Relaxed point defects in CuBC4N4 (P-43m)

Each is one defect in a periodic cell, named by the atoms that it adds and removes. Nearby atoms may have rearranged, and its site needn't be the most stable one. Unless it was free, the lattice is the bulk crystal's, which may come from another functional.

One interstitial Li atom (B8C32Cu8LiN32, charge -2, atomic moments summing to 0.6 μB), loosely relaxed in r2SCAN:
81
Lattice="10.7706 0 0 0 10.7706 0 0 0 10.7706" pbc="T T T"
Cu 5.461 0.007 0.194
Li 2.789 1.982 0.332
N 6.437 6.608 0.907
N 9.479 9.702 0.887
N 1.19 0.644 1.098
N 4.565 4.251 1.102
N 0.85 6.841 1.1
N 6.584 1.151 1.213
N 9.437 4.638 1.172
N 4.38 9.627 1.274
C 7.059 7.258 1.635
C 8.842 9.076 1.624
C 7.222 1.883 1.845
C 8.91 3.841 1.827
C 1.612 7.395 1.773
C 3.585 9.061 1.897
C 4.039 3.795 2.042
C 1.841 0.851 2.054
B 7.974 8.151 2.555
B 8.112 2.833 2.738
B 2.589 8.174 2.736
B 3.349 3.214 3.233
C 8.906 7.231 3.428
C 7.094 9.005 3.542
C 9.064 1.936 3.616
C 3.467 7.183 3.591
C 7.178 3.701 3.668
C 2.048 3.811 3.681
C 1.697 9.037 3.703
C 3.959 2.049 3.949
N 1.066 4.314 4.061
N 9.572 6.552 4.088
N 4.162 6.504 4.221
N 9.694 1.223 4.276
N 6.499 4.394 4.302
N 6.477 9.598 4.321
N 0.963 9.598 4.399
N 4.431 1.131 4.488
Cu 10.661 5.39 5.117
Cu 5.257 5.44 5.342
Cu 10.673 0.073 5.429
Cu 5.413 10.643 5.532
N 9.572 4.303 6.243
N 0.997 6.445 6.284
N 6.34 6.592 6.438
N 1.127 1.018 6.549
N 4.254 4.303 6.508
N 4.288 9.499 6.53
N 9.476 9.781 6.479
N 6.601 0.949 6.588
C 2.096 1.467 7.029
C 3.863 3.322 7.021
C 8.979 3.627 6.97
C 1.688 7.041 6.995
C 6.996 7.261 7.117
C 3.547 8.827 7.113
C 8.805 9.092 7.125
C 7.246 1.727 7.153
B 3.329 2.068 7.617
B 8.15 2.732 7.964
B 2.578 7.916 7.956
B 7.912 8.161 8.022
C 7.236 3.67 8.838
C 1.634 8.837 8.818
C 3.881 1.532 8.875
C 9.099 1.887 8.891
C 3.459 7.006 8.894
C 8.851 7.251 8.899
C 7.044 9.056 8.983
N 0.928 9.518 9.433
N 6.573 4.367 9.481
N 9.748 1.192 9.55
N 4.17 6.386 9.563
N 9.542 6.613 9.575
N 6.451 9.714 9.729
N 4.256 1.142 9.929
N 1.862 3.401 10.235
C 1.109 4.284 10.212
Cu 5.412 5.384 10.595
Cu 10.72 10.701 10.578
Cu 10.65 5.599 10.724

One interstitial Li atom (B16C64Cu16LiN64, atomic moments summing to 0.5 μB), relaxed in r2SCAN:
161
Lattice="10.7706 10.7706 0 10.7706 0 -10.7706 0 10.7706 -10.7706" pbc="T T T"
N 11.967 11.855 -20.456
N 17.278 17.284 -20.45
N 15.072 15.055 -20.43
N 20.477 20.408 -20.418
C 12.661 12.525 -19.786
C 14.405 14.391 -19.754
C 17.943 17.949 -19.774
C 19.795 19.748 -19.755
B 18.858 18.852 -18.854
B 13.502 13.468 -18.844
C 17.944 19.773 -17.951
C 12.516 8.975 -17.916
C 8.986 12.554 -17.934
C 14.41 12.562 -17.92
C 12.563 14.376 -17.936
C 17.924 14.379 -17.933
C 14.365 17.936 -17.936
C 19.757 17.935 -17.935
N 11.847 9.651 -17.253
N 9.654 11.887 -17.264
N 15.078 11.886 -17.258
N 11.871 15.036 -17.278
N 17.255 15.048 -17.265
N 15.032 17.267 -17.267
N 20.421 17.264 -17.264
N 17.28 20.45 -17.286
Cu 10.777 16.156 -16.158
Cu 16.142 16.157 -16.156
Cu 21.533 16.155 -16.156
Cu 10.753 10.777 -16.144
N 15.048 9.653 -15.05
N 15.075 20.429 -15.056
N 11.877 6.493 -15.047
N 9.64 9.673 -15.031
N 6.505 11.889 -15.046
N 11.871 11.88 -15.037
N 17.28 11.861 -15.026
N 9.666 15.046 -15.045
N 15.034 15.044 -15.044
N 20.425 15.044 -15.044
N 11.873 17.275 -15.038
N 17.256 17.266 -15.047
C 12.553 7.159 -14.382
C 8.974 8.997 -14.367
C 14.375 8.984 -14.385
C 12.543 12.548 -14.37
C 17.946 12.536 -14.36
C 7.175 12.555 -14.377
C 8.999 14.377 -14.375
C 14.367 14.375 -14.375
C 19.761 14.374 -14.373
C 12.562 17.934 -14.378
C 17.925 17.933 -14.379
C 14.409 19.752 -14.392
B 8.06 8.079 -13.463
B 13.466 8.073 -13.469
B 8.09 13.463 -13.462
B 13.456 13.461 -13.459
B 18.86 13.455 -13.457
B 13.504 18.839 -13.473
C 12.519 3.622 -12.567
C 14.376 7.157 -12.558
C 7.127 8.983 -12.562
C 12.558 8.988 -12.554
C 19.799 12.554 -12.562
C 7.175 14.377 -12.555
C 8.985 17.934 -12.554
C 14.413 17.919 -12.565
C 8.973 7.174 -12.543
C 17.933 8.992 -12.55
C 9.001 12.549 -12.549
C 14.37 12.548 -12.549
C 12.541 14.371 -12.547
C 17.946 14.358 -12.537
C 12.657 19.781 -12.531
N 11.851 4.285 -11.891
N 9.64 6.509 -11.869
N 15.048 6.491 -11.89
N 6.448 9.649 -11.901
N 11.893 9.659 -11.883
N 17.266 9.661 -11.88
N 4.177 11.852 -11.854
N 9.669 11.879 -11.88
N 15.041 11.88 -11.881
N 20.482 11.891 -11.903
N 6.504 15.046 -11.889
N 11.869 15.037 -11.88
N 17.281 15.024 -11.861
N 9.654 17.263 -11.887
N 15.081 17.256 -11.888
N 11.97 20.452 -11.86
Cu 5.403 5.375 -10.762
Cu 10.756 5.396 -10.768
Cu 5.415 10.765 -10.763
Cu 10.786 10.771 -10.772
Cu 16.153 10.771 -10.771
Cu 21.509 10.766 -10.767
Cu 10.752 16.144 -10.776
Li 2.689 10.752 -10.736
N 9.657 4.275 -9.656
N 6.505 6.495 -9.653
N 11.871 6.504 -9.662
N 4.186 9.681 -9.685
N 9.667 9.662 -9.663
N 15.041 9.66 -9.661
N 11.892 11.882 -9.659
N 17.267 11.88 -9.661
N 9.64 15.031 -9.673
N 15.047 15.049 -9.654
N 11.847 17.251 -9.65
N 6.445 11.901 -9.647
C 8.987 3.606 -8.988
C 7.174 7.165 -8.986
C 12.542 7.17 -8.994
C 3.486 9.014 -9.016
C 8.999 8.993 -8.994
C 14.37 8.992 -8.993
C 17.934 12.549 -8.992
C 7.125 12.563 -8.982
C 12.557 12.553 -8.988
C 8.974 14.366 -8.997
C 14.375 14.384 -8.985
C 12.516 17.915 -8.976
B 8.073 2.694 -8.078
B 2.652 8.07 -8.071
B 8.089 8.08 -8.079
B 13.455 8.082 -8.08
B 8.059 13.464 -8.078
B 13.465 13.469 -8.072
C 7.163 3.606 -7.166
C 3.59 7.161 -7.161
C 8.998 7.167 -7.165
C 7.174 8.987 -7.166
C 12.541 8.995 -7.17
C 8.972 12.543 -7.174
C 14.375 12.557 -7.157
C 12.551 14.381 -7.159
N 6.495 4.275 -6.496
N 4.285 6.503 -6.504
N 9.665 6.497 -6.496
N 6.504 9.653 -6.496
N 11.87 9.663 -6.504
N 9.639 11.868 -6.51
N 15.047 11.889 -6.491
N 11.875 15.046 -6.494
Cu 5.403 0.01 -5.395
Cu 5.385 5.386 -5.386
Cu 5.402 10.762 -5.377
Cu 10.755 10.768 -5.396
N 4.285 4.267 -4.269
N 6.495 6.496 -4.274
N 9.656 9.655 -4.276
N 11.852 11.891 -4.287
C 3.599 3.606 -3.608
C 7.163 7.166 -3.605
C 8.987 8.988 -3.606
C 12.519 12.567 -3.623
B 2.657 2.703 -2.703
B 8.073 8.078 -2.693
C 3.507 1.761 -1.762
Cu 5.402 5.394 -0.01

One interstitial O atom (B8C32Cu8N32O, charge -2), loosely relaxed in r2SCAN:
81
Lattice="10.7706 0 0 0 10.7706 0 0 0 10.7706" pbc="T T T"
Cu 0.075 5.302 0.003
Cu 10.7 0.007 0.096
Cu 5.378 5.446 0.104
N 4.469 9.422 0.939
N 6.726 0.928 0.954
N 9.602 4.277 1.047
N 1.118 6.544 1.033
N 9.629 9.616 1.141
N 0.809 1.309 1.172
N 4.09 4.563 1.192
N 6.528 6.525 1.16
C 7.309 1.622 1.675
C 1.299 2.256 1.663
C 8.976 3.562 1.711
C 3.134 4.076 1.673
C 1.836 7.17 1.694
C 3.777 8.836 1.659
O 4.043 1.334 1.82
C 7.178 7.177 1.862
C 8.978 8.974 1.852
B 1.909 3.471 2.271
B 8.13 2.586 2.618
B 2.81 8.018 2.6
B 8.073 8.086 2.781
C 4.205 1.168 2.997
C 9.076 1.716 3.543
C 7.176 3.463 3.53
C 1.385 4.003 3.547
C 3.675 7.077 3.532
C 1.936 8.979 3.506
C 7.164 8.995 3.692
C 8.955 7.209 3.751
N 4.35 1.016 4.172
N 9.746 1.053 4.215
N 6.531 4.146 4.206
N 4.331 6.411 4.216
N 1.251 9.625 4.18
N 6.534 9.623 4.436
N 9.558 6.607 4.536
N 0.975 4.42 4.571
Cu 5.436 5.281 5.301
Cu 0.109 10.702 5.286
Cu 5.376 0.009 5.462
Cu 10.642 5.509 5.687
N 6.572 6.374 6.422
N 9.785 9.567 6.396
N 1.174 1.032 6.475
N 4.331 4.216 6.484
N 6.429 1.144 6.563
N 4.269 9.695 6.567
N 9.515 4.403 6.74
N 0.985 6.631 6.744
C 9.11 8.885 7.045
C 1.83 1.716 7.139
C 3.649 3.553 7.144
C 7.263 7.05 7.06
C 7.07 1.823 7.25
C 3.585 9.059 7.254
C 8.868 3.663 7.355
C 1.729 7.274 7.357
B 8.183 7.979 7.945
B 2.737 2.635 8.056
B 7.976 2.683 8.205
B 2.707 8.168 8.207
C 7.26 8.914 8.817
C 9.072 7.092 8.906
C 3.66 1.723 8.962
C 8.9 1.716 9.035
C 1.816 3.549 8.957
C 3.667 7.244 9.046
C 7.074 3.542 9.171
C 1.84 9.083 9.154
N 6.579 9.6 9.455
N 4.351 1.037 9.589
N 9.569 0.978 9.627
N 1.137 4.224 9.608
N 9.716 6.444 9.618
N 4.402 6.575 9.642
N 6.418 4.221 9.843
N 1.154 9.746 9.813
Cu 5.485 10.675 10.661

One interstitial O atom (B8C32Cu8N32O), loosely relaxed in r2SCAN:
81
Lattice="10.7706 0 0 0 10.7706 0 0 0 10.7706" pbc="T T T"
Cu 0.134 5.256 0.013
Cu 10.705 0.122 0.112
Cu 5.247 5.447 0.114
N 6.781 0.875 0.919
N 4.512 9.374 0.929
N 9.739 4.18 1.112
N 1.199 6.42 1.12
N 6.457 6.551 1.188
N 9.601 9.694 1.192
N 0.889 1.281 1.289
N 4.09 4.495 1.293
O 4.135 1.253 1.618
C 7.326 1.596 1.643
C 3.787 8.829 1.65
C 9.04 3.512 1.75
C 1.869 7.12 1.756
C 1.51 2.02 1.941
C 3.353 3.87 1.943
C 7.092 7.239 1.869
C 8.913 9.058 1.872
B 8.101 2.574 2.616
B 2.809 8.056 2.622
B 2.27 3.106 2.694
C 4.114 1.27 2.812
B 7.962 8.188 2.793
C 7.128 3.482 3.473
C 1.911 9.04 3.478
C 9.011 1.718 3.589
C 3.672 7.148 3.591
C 6.998 9.154 3.608
C 8.841 7.308 3.775
C 1.589 3.787 3.862
N 4.04 1.343 4.016
N 6.469 4.169 4.134
N 1.226 9.701 4.139
N 6.285 9.868 4.18
N 9.692 1.076 4.272
N 4.315 6.466 4.272
N 9.494 6.653 4.472
N 0.964 4.41 4.618
Cu 5.147 0.231 5.272
Cu 5.417 5.28 5.303
Cu 0.104 10.745 5.306
Cu 10.589 5.565 5.601
N 6.294 1.294 6.437
N 6.601 6.346 6.415
N 9.811 9.551 6.413
N 4.083 9.859 6.435
N 1.173 1.067 6.48
N 4.321 4.208 6.475
N 9.467 4.406 6.689
N 0.978 6.683 6.683
C 7.34 6.97 7.053
C 9.186 8.815 7.053
C 1.867 1.701 7.157
C 6.982 1.862 7.178
C 3.688 3.517 7.155
C 3.517 9.169 7.174
C 8.814 3.675 7.304
C 1.709 7.337 7.299
B 8.295 7.86 7.946
B 2.823 2.563 8.076
B 7.908 2.691 8.158
B 2.69 8.243 8.154
C 7.384 8.77 8.85
C 3.778 1.608 8.899
C 9.194 6.967 8.887
C 8.852 1.756 9.025
C 3.623 7.301 9.026
C 1.945 3.453 9.05
C 7.006 3.578 9.12
C 1.8 9.143 9.114
N 4.481 0.901 9.487
N 6.703 9.447 9.498
N 9.833 6.327 9.611
N 9.565 1.115 9.677
N 1.286 4.115 9.735
N 4.263 6.593 9.681
N 6.349 4.249 9.799
N 1.128 9.799 9.793
Cu 5.585 10.565 10.597

One interstitial O atom (B8C32Cu8N32O, charge -1, atomic moments summing to 0.6 μB), loosely relaxed in r2SCAN:
81
Lattice="10.7706 0 0 0 10.7706 0 0 0 10.7706" pbc="T T T"
Cu 5.423 5.463 0.058
Cu 10.687 10.725 0.059
N 6.678 0.957 0.987
N 4.427 9.477 0.984
N 0.82 1.268 1.109
N 9.629 4.277 1.064
N 4.111 4.558 1.108
N 1.112 6.524 1.067
N 6.557 6.507 1.166
N 9.65 9.596 1.177
C 1.34 2.185 1.601
C 3.194 4.039 1.601
C 7.273 1.658 1.691
C 8.974 3.587 1.725
C 1.8 7.18 1.728
C 3.726 8.882 1.687
O 3.964 1.42 1.907
C 7.193 7.16 1.879
C 8.994 8.96 1.888
B 1.996 3.384 2.235
B 8.094 2.628 2.625
B 2.759 8.062 2.625
B 8.078 8.071 2.808
C 4.165 1.218 3.079
C 7.134 3.51 3.518
C 1.442 3.941 3.51
C 1.879 9.024 3.519
C 9.037 1.77 3.563
C 3.62 7.12 3.56
C 7.162 8.981 3.706
C 8.962 7.186 3.767
N 4.34 1.041 4.247
N 9.718 1.121 4.239
N 6.473 4.188 4.185
N 4.27 6.439 4.235
N 1.203 9.687 4.186
N 6.516 9.624 4.422
N 0.989 4.396 4.483
N 9.59 6.562 4.511
Cu 0.093 0.006 5.303
Cu 5.38 5.293 5.303
Cu 5.385 10.769 5.481
Cu 10.679 5.477 5.638
N 6.548 6.39 6.42
N 9.764 9.599 6.407
N 1.15 1.087 6.484
N 4.3 4.231 6.482
N 6.481 1.097 6.574
N 4.292 9.674 6.581
N 9.578 4.349 6.696
N 1.047 6.573 6.688
C 9.094 8.906 7.05
C 7.242 7.06 7.06
C 1.824 1.743 7.158
C 7.118 1.795 7.242
C 3.643 3.557 7.156
C 3.592 9.038 7.249
C 8.923 3.628 7.321
C 1.765 7.228 7.315
B 8.169 7.987 7.948
B 2.746 2.638 8.074
B 8.02 2.668 8.183
B 2.716 8.133 8.182
C 7.251 8.909 8.84
C 9.068 7.09 8.893
C 3.668 1.713 8.965
C 8.931 1.706 9.033
C 1.834 3.55 8.996
C 3.677 7.224 9.036
C 7.123 3.553 9.128
C 1.822 9.025 9.124
N 6.578 9.583 9.5
N 4.354 1.026 9.595
N 9.579 0.963 9.639
N 9.723 6.436 9.59
N 4.42 6.576 9.64
N 1.162 4.22 9.66
N 6.474 4.24 9.797
N 1.131 9.672 9.791
Cu 5.485 10.672 10.673
Cu 0.041 5.344 10.765

One interstitial O atom (B8C32Cu8N32O, charge +1, atomic moments summing to 1 μB), loosely relaxed in r2SCAN:
81
Lattice="10.7706 0 0 0 10.7706 0 0 0 10.7706" pbc="T T T"
Cu 5.373 0.007 0.005
N 4.17 4.596 0.787
N 0.897 1.211 0.868
N 9.655 4.263 1.042
N 1.111 6.499 1.049
N 6.503 1.132 1.084
N 4.241 9.656 1.09
N 6.572 6.576 1.177
N 9.62 9.611 1.225
C 3.378 3.936 1.308
C 1.561 2.014 1.365
C 8.995 3.602 1.726
C 1.77 7.161 1.733
C 7.178 1.794 1.751
C 3.577 8.981 1.756
C 7.21 7.18 1.929
C 9.003 8.963 1.957
B 2.585 2.889 2.168
O 3.667 1.913 2.571
B 8.093 2.704 2.662
B 2.668 8.064 2.666
B 8.125 8.039 2.88
C 1.862 3.593 3.375
C 8.992 1.775 3.574
C 7.17 3.608 3.575
C 3.596 7.154 3.565
C 1.762 8.969 3.593
C 3.932 1.49 3.714
C 9.07 7.075 3.691
C 7.237 8.915 3.847
N 1.26 4.161 4.184
N 6.5 4.269 4.249
N 4.269 6.497 4.24
N 9.645 1.105 4.254
N 9.772 6.356 4.264
N 1.102 9.634 4.273
N 6.578 9.568 4.537
N 4.274 1.034 4.728
Cu 0.13 5.201 5.291
Cu 5.387 5.391 5.361
Cu 10.76 10.764 5.378
Cu 5.484 10.625 5.696
N 9.782 4.139 6.418
N 1.174 6.337 6.442
N 1.124 1.09 6.472
N 4.286 4.265 6.466
N 6.513 6.506 6.46
N 9.639 9.639 6.473
N 6.582 1.068 6.647
N 4.263 9.517 6.615
C 1.792 1.766 7.131
C 3.614 3.598 7.131
C 9.097 3.561 7.148
C 7.214 1.83 7.242
C 1.753 7.03 7.164
C 7.153 7.178 7.152
C 3.482 8.91 7.212
C 8.966 8.992 7.156
B 2.69 2.695 8.039
B 8.154 2.748 8.107
B 2.572 7.99 8.103
B 8.053 8.089 8.077
C 1.764 3.618 8.926
C 3.595 1.795 8.975
C 8.981 1.762 9.01
C 7.291 3.717 8.992
C 3.6 7.184 8.978
C 8.971 7.17 8.976
C 1.637 8.867 9.012
C 7.128 8.999 8.977
N 9.533 0.958 9.63
N 1.093 4.284 9.594
N 9.645 6.498 9.634
N 4.451 6.663 9.561
N 4.25 1.137 9.667
N 6.651 4.417 9.653
N 0.967 9.521 9.69
N 6.469 9.665 9.657
Cu 0.001 5.386 10.718
Cu 5.56 5.588 10.681
Cu 10.63 10.649 10.765

One interstitial Fe atom (B8C32Cu8FeN32, charge +2, atomic moments summing to 2 μB), loosely relaxed in r2SCAN:
81
Lattice="10.7706 0 0 0 10.7706 0 0 0 10.7706" pbc="T T T"
Cu 5.322 5.315 0.045
N 1.33 1.334 0.913
N 4.063 4.06 0.967
N 6.403 1.226 1.092
N 9.747 4.155 1.074
N 1.217 6.411 1.09
N 4.15 9.756 1.075
N 9.75 9.753 1.132
N 6.423 6.416 1.165
C 7.148 7.142 1.705
C 9.033 9.035 1.692
C 7.108 1.845 1.77
C 9.042 3.544 1.758
C 1.836 7.114 1.769
C 3.536 9.049 1.756
C 1.816 1.823 1.876
C 3.551 3.554 1.909
B 8.099 8.087 2.558
B 8.083 2.693 2.683
B 2.694 8.08 2.68
B 2.678 2.674 2.918
C 9 7.198 3.507
C 7.204 8.988 3.504
C 8.933 1.727 3.6
C 7.236 3.661 3.602
C 3.66 7.233 3.601
C 1.727 8.931 3.596
C 3.587 1.756 3.803
C 1.759 3.583 3.801
N 9.636 6.556 4.229
N 6.561 9.621 4.228
N 9.558 1.025 4.275
N 6.612 4.358 4.282
N 4.359 6.608 4.28
N 1.029 9.554 4.276
N 4.278 1.071 4.426
N 1.076 4.275 4.425
Cu 5.48 5.479 5.37
Cu 10.694 5.46 5.402
Cu 5.465 10.684 5.397
Cu 10.663 10.659 5.373
N 1.071 1.069 6.331
N 4.295 4.299 6.317
N 6.564 1.057 6.489
N 9.563 4.343 6.488
N 1.064 6.561 6.498
N 4.344 9.559 6.487
N 6.541 6.549 6.559
N 9.594 9.597 6.556
C 1.764 1.768 6.938
C 3.601 3.606 6.929
C 7.194 1.75 7.169
C 8.924 3.657 7.166
C 1.754 7.195 7.176
C 3.659 8.925 7.17
C 7.17 7.181 7.295
C 8.961 8.969 7.293
B 2.685 2.688 7.81
B 8.063 2.701 8.084
B 2.708 8.061 8.09
B 8.07 8.072 8.244
C 3.56 1.827 8.837
C 1.825 3.563 8.837
C 9.028 1.838 8.994
C 7.12 3.564 9.015
C 3.572 7.117 9.019
C 1.844 9.025 9
C 9.014 7.132 9.108
C 7.129 9.021 9.103
N 9.742 6.407 9.646
N 6.407 9.749 9.644
N 9.731 1.209 9.663
N 6.436 4.189 9.709
N 4.199 6.429 9.707
N 1.213 9.726 9.67
N 4.06 1.342 9.796
N 1.341 4.062 9.798
Fe 2.707 2.706 10.746
Cu 0.07 0.068 10.755
Cu 5.303 0.088 10.763
Cu 0.082 5.305 10.764

One interstitial Fe atom (B8C32Cu8FeN32, atomic moments summing to 2 μB), loosely relaxed in r2SCAN:
81
Lattice="10.7706 0 0 0 10.7706 0 0 0 10.7706" pbc="T T T"
Cu 5.527 10.619 0.257
N 0.847 1.15 0.881
N 4.237 4.512 0.885
N 9.697 4.268 1.008
N 1.137 6.45 1.002
N 6.454 1.222 1.162
N 6.567 6.58 1.242
N 9.582 9.573 1.215
N 4.128 9.738 1.179
C 1.485 2.009 1.35
C 3.373 3.88 1.351
Fe 3.855 1.467 1.491
C 9.049 3.634 1.73
C 1.762 7.102 1.726
C 7.184 1.86 1.802
C 3.506 8.988 1.813
C 7.226 7.149 2.005
C 9.014 8.922 1.987
B 2.433 2.94 2.088
B 8.153 2.754 2.691
B 2.626 8.004 2.695
B 8.172 7.991 2.947
C 4.102 1.253 3.31
C 1.898 3.477 3.427
C 9.058 1.819 3.589
C 7.263 3.678 3.612
C 3.566 7.102 3.593
C 1.69 8.886 3.609
C 9.147 7.02 3.721
C 7.293 8.89 3.903
N 9.889 6.282 4.22
N 9.713 1.145 4.266
N 1.38 4 4.325
N 6.589 4.347 4.275
N 4.238 6.436 4.262
N 1.009 9.557 4.262
N 4.359 1.01 4.428
N 6.61 9.583 4.534
Cu 0.239 5.167 5.329
Cu 5.391 5.38 5.382
Cu -0.001 10.755 5.377
Cu 5.466 10.705 5.607
N 9.806 4.162 6.435
N 1.247 6.365 6.429
N 1.19 0.994 6.483
N 4.377 4.187 6.492
N 6.442 6.545 6.503
N 9.606 9.709 6.51
N 6.524 1.141 6.616
N 4.285 9.625 6.624
C 1.864 1.673 7.135
C 3.7 3.51 7.143
C 1.822 7.066 7.148
C 7.17 1.893 7.214
C 9.104 3.584 7.151
C 7.095 7.229 7.17
C 3.529 8.982 7.22
C 8.917 9.057 7.174
B 2.701 2.666 8.027
B 8.132 2.777 8.091
B 2.631 8.03 8.094
B 7.995 8.152 8.078
C 1.708 3.66 8.768
C 8.941 1.753 8.98
C 7.299 3.757 9.004
C 3.637 7.211 8.995
C 8.905 7.252 9.007
C 1.651 8.874 8.994
C 7.07 9.069 8.975
C 3.418 1.941 9.248
N 1.027 4.34 9.415
N 9.466 0.915 9.584
N 9.592 6.574 9.646
N 4.46 6.676 9.61
N 6.672 4.46 9.677
N 0.944 9.503 9.661
N 6.402 9.727 9.654
N 3.732 1.616 10.323
Cu 10.762 5.399 10.634
Cu 10.569 10.609 10.732
Cu 5.547 5.582 10.759

One interstitial Fe atom (B8C32Cu8FeN32, charge -2), loosely relaxed in r2SCAN:
81
Lattice="10.7706 0 0 0 10.7706 0 0 0 10.7706" pbc="T T T"
Cu 0.185 10.714 0.079
Cu 5.562 10.56 0.407
Fe 3.011 0.102 0.673
N 9.678 4.305 1.016
N 6.496 6.522 1.023
N 4.373 4.21 1.062
N 1.002 6.594 1.093
N 9.753 9.595 1.12
N 4.256 9.497 1.235
N 6.646 1.024 1.256
N 1.099 1.179 1.278
C 2.236 1.438 1.69
C 9.066 3.646 1.746
C 7.143 7.187 1.717
C 3.114 9.328 1.729
C 3.768 3.517 1.77
C 1.62 7.255 1.818
C 9.033 8.957 1.77
C 7.285 1.79 1.852
B 2.903 2.557 2.67
B 8.173 2.769 2.706
B 8.078 8.056 2.65
B 2.5 8.2 2.715
C 1.872 3.434 3.489
C 8.971 7.08 3.525
C 3.526 7.302 3.517
C 7.231 3.715 3.557
C 7.207 8.96 3.614
C 3.822 1.776 3.683
C 9.069 1.898 3.674
C 1.598 8.963 3.755
N 1.117 4.076 4.094
N 4.25 6.642 4.141
N 6.525 4.395 4.176
N 9.637 6.371 4.157
N 6.598 9.616 4.349
N 4.468 1.127 4.394
N 9.675 1.215 4.386
N 0.974 9.614 4.484
Cu 0.027 5.235 5.199
Cu 5.352 5.495 5.24
Cu 10.718 0.089 5.537
Cu 5.508 10.704 5.509
N 1.161 6.37 6.297
N 9.724 4.178 6.415
N 4.312 4.335 6.394
N 6.436 6.587 6.405
N 4.316 9.592 6.529
N 6.619 1.028 6.632
N 1.145 1.172 6.583
N 9.547 9.801 6.628
C 1.795 7.043 6.995
C 3.682 3.68 7.114
C 7.058 7.253 7.121
C 3.592 8.908 7.121
C 1.82 1.906 7.177
C 9.1 3.541 7.155
C 8.853 9.101 7.235
C 7.292 1.722 7.269
B 2.639 7.972 7.967
B 8.214 2.669 8.137
B 2.75 2.818 8.08
B 7.917 8.162 8.086
C 1.796 3.815 8.867
C 3.549 7.075 8.899
C 1.682 8.863 8.85
C 7.29 3.619 8.999
C 8.831 7.247 8.995
C 6.986 9.066 8.976
C 9.133 1.784 9.067
C 3.494 1.924 9.138
N 1.109 4.486 9.519
N 6.586 4.304 9.614
N 4.239 6.435 9.576
N 9.53 6.588 9.644
N 1.062 9.551 9.554
N 9.796 1.103 9.732
N 6.353 9.753 9.667
N 3.36 1.17 10.061
Cu 5.395 5.382 10.692
Cu 10.717 5.494 10.686

One interstitial Fe atom (B8C32Cu8FeN32, charge -1, atomic moments summing to 1.2 μB), loosely relaxed in r2SCAN:
81
Lattice="10.7706 0 0 0 10.7706 0 0 0 10.7706" pbc="T T T"
Cu 0.102 10.703 0.047
Cu 5.581 10.499 0.398
Fe 2.989 0.065 0.655
N 9.668 4.312 1.024
N 6.507 6.486 1.039
N 4.348 4.217 1.075
N 1.001 6.601 1.098
N 9.714 9.571 1.082
N 6.588 1.035 1.242
N 1.125 1.084 1.232
N 4.284 9.456 1.259
C 2.174 1.474 1.705
C 9.037 3.651 1.735
C 7.161 7.147 1.731
C 7.239 1.793 1.831
C 3.73 3.52 1.765
C 1.621 7.262 1.821
C 9.02 8.929 1.752
C 3.156 9.31 1.773
B 2.858 2.559 2.671
B 8.136 2.771 2.688
B 8.093 8.026 2.66
B 2.502 8.194 2.739
C 1.856 3.45 3.512
C 7.202 3.713 3.547
C 9.005 7.074 3.539
C 3.511 7.289 3.549
C 7.222 8.939 3.614
C 3.786 1.76 3.671
C 9.029 1.9 3.656
C 1.598 8.988 3.758
N 1.142 4.115 4.139
N 6.503 4.396 4.17
N 9.681 6.378 4.173
N 4.236 6.623 4.162
N 6.602 9.603 4.332
N 4.442 1.111 4.372
N 9.648 1.224 4.364
N 0.972 9.658 4.466
Cu 0.062 5.256 5.249
Cu 5.356 5.499 5.245
Cu 10.706 0.127 5.521
Cu 5.508 10.7 5.466
N 9.729 4.192 6.423
N 4.314 4.359 6.405
N 1.161 6.399 6.354
N 6.449 6.591 6.39
N 4.333 9.589 6.513
N 6.609 1.025 6.599
N 1.111 1.227 6.555
N 9.575 9.813 6.62
C 9.092 3.552 7.149
C 3.679 3.71 7.124
C 1.788 7.077 7.054
C 7.084 7.251 7.098
C 3.622 8.908 7.124
C 7.282 1.719 7.237
C 1.791 1.946 7.157
C 8.884 9.101 7.216
B 2.684 7.979 7.997
B 8.207 2.659 8.111
B 2.71 2.869 8.058
B 7.947 8.156 8.059
C 1.762 3.864 8.851
C 3.595 7.059 8.906
C 1.802 8.896 8.941
C 9.13 1.761 9.028
C 7.286 3.585 9.001
C 8.848 7.242 8.977
C 7.018 9.05 8.961
C 3.405 1.93 9.111
N 1.078 4.513 9.527
N 6.583 4.252 9.636
N 4.279 6.409 9.579
N 9.532 6.59 9.647
N 9.795 1.071 9.679
N 1.235 9.595 9.676
N 6.387 9.718 9.67
N 3.404 1.222 10.058
Cu 5.413 5.349 10.705
Cu 10.705 5.509 10.705
